Relaxed surfaces of SrLaFeO4 (P4/nmm)

Miller indices refer to the conventional cell with roughly a = 3.9 Å, c = 12.8 Å. A slab's termination, or an adsorbate's site, needn't be the most stable one. Unless it was free, the lattice is the bulk crystal's, which may come from another functional.

A (001) slab (4 Fe, 4 La, 16 O and 4 Sr atoms), relaxed in r2SCAN with the first 8 atoms held:
28
Lattice="5.4247 0 0 0 5.424 0 0 0 26.3777" pbc="T T F"
La 0 1.356 11.759
La 2.712 4.068 11.759
O 2.712 1.356 12.279
O 0 4.068 12.279
O 0 1.356 14.098
O 2.712 4.068 14.098
La 2.712 1.356 14.619
La 0 4.068 14.619
O 2.712 1.356 7.824
O 0 4.068 7.824
Sr 0 1.356 8.086
Sr 2.712 4.068 8.086
Fe 2.712 1.356 9.738
Fe 0 4.068 9.738
O 1.356 0 10.042
O 4.069 0 10.042
O 1.356 2.712 10.042
O 4.069 2.712 10.042
O 1.356 0 16.336
O 4.069 0 16.336
O 1.356 2.712 16.336
O 4.069 2.712 16.336
Fe 0 1.356 16.64
Fe 2.712 4.068 16.64
Sr 2.712 1.356 18.292
Sr 0 4.068 18.292
O 0 1.356 18.553
O 2.712 4.068 18.553
